Relaxed surfaces of TaMgLaSrO6 (P21)

Miller indices refer to the conventional cell with roughly a = 5.6 Å, b = 5.7 Å, c = 8.0 Å, beta = 90.0°. A slab's termination, or an adsorbate's site, needn't be the most stable one. Unless it was free, the lattice is the bulk crystal's, which may come from another functional.

A (101) slab (6 La, 6 Mg, 36 O, 6 Sr and 6 Ta atoms), relaxed in r2SCAN:
60
Lattice="5.6505 0 0 0 9.7692 0 0 0 29.4357" pbc="T T F"
Mg 0.144 9.137 8.335
O 5.397 1.172 8.56
O 3.011 6.016 8.706
O 1.912 8.733 8.781
Sr 2.847 1.331 8.948
O 1.21 3.586 9.177
La 5.314 5.536 9.162
O 4.653 8.031 9.285
O 4.1 3.47 9.45
Ta 2.824 7.445 9.941
Ta 5.622 2.402 10.098
O 1.24 6.499 10.78
O 1.502 1.488 10.933
La 2.586 4.208 11.188
O 4.022 6.174 11.175
O 4.429 1.378 11.278
Sr 0.071 8.97 11.432
O 2.84 8.708 11.483
O 0.091 3.842 11.575
Mg 2.794 0.808 12.381
Mg 5.608 5.746 12.45
O 2.878 2.745 13.208
O 5.553 7.574 13.395
O 1.652 5.2 13.476
La 5.442 2.456 13.565
Sr 2.935 7.36 13.551
O 1.165 0.39 13.665
O 4.427 4.915 13.887
O 4.077 0.194 13.969
Ta 2.799 4.148 14.65
Ta 5.624 8.952 14.786
O 1.252 3.137 15.467
O 1.602 8.185 15.549
O 3.991 2.941 15.771
La 2.617 0.875 15.871
Sr 0.11 5.74 15.885
O 2.728 5.526 16.04
O 4.477 7.9 15.96
O 0.053 0.586 16.228
Mg 2.783 7.354 16.986
Mg 5.62 2.523 17.055
O 2.916 9.258 17.861
Sr 2.896 4.13 18.004
O 0.015 4.392 17.952
O 1.603 1.953 18.157
La 5.411 8.892 18.247
O 1.197 6.926 18.261
O 4.327 1.843 18.502
O 4.066 6.601 18.656
Ta 2.797 0.929 19.338
Ta 5.649 5.655 19.494
O 1.274 9.63 19.986
O 1.828 5.069 20.15
La 2.489 7.564 20.273
O 4.035 9.514 20.259
Sr 0.022 2 20.488
O 4.738 4.367 20.655
O 0.185 7.084 20.729
O 2.572 2.159 20.876
Mg 2.969 3.963 21.1

A (100) slab (4 La, 4 Mg, 24 O, 4 Sr and 4 Ta atoms), relaxed in r2SCAN:
40
Lattice="5.6505 0 0 0 7.987 0 0 0 26.5975" pbc="T T F"
O 4.566 1.959 8.125
O 4.769 6.06 8.13
O 2.485 0.118 8.592
Sr 0.069 4.018 8.946
La 0.006 7.869 8.912
O 2.682 3.877 9.085
Mg 3.018 6.033 9.073
Ta 2.969 1.929 9.151
O 1.252 1.805 10.235
O 1.248 6.207 10.342
O 3.93 1.652 10.731
O 4.04 6.398 10.774
O 5.464 4.048 11.489
Sr 2.842 3.995 11.832
Mg 5.639 2.029 11.864
Ta 5.614 5.924 11.89
La 2.583 7.95 11.948
O 0.111 7.955 12.264
O 1.634 2.203 13.125
O 1.556 5.768 13.057
O 4.381 2.225 13.54
O 4.459 5.789 13.472
O 2.937 0.038 14.334
La 5.408 0.043 14.65
Ta 2.789 2.069 14.708
Mg 2.814 5.964 14.734
Sr 0.016 3.998 14.765
O 2.638 3.945 15.109
O 1.215 1.594 15.824
O 1.105 6.34 15.867
O 4.073 1.786 16.255
O 4.078 6.188 16.363
Ta 0.144 6.064 17.446
Mg 0.193 1.96 17.525
O 5.508 4.116 17.512
La 2.832 0.123 17.685
Sr 2.895 3.975 17.651
O 5.311 7.874 18.006
O 1.944 1.933 18.468
O 1.741 6.033 18.472
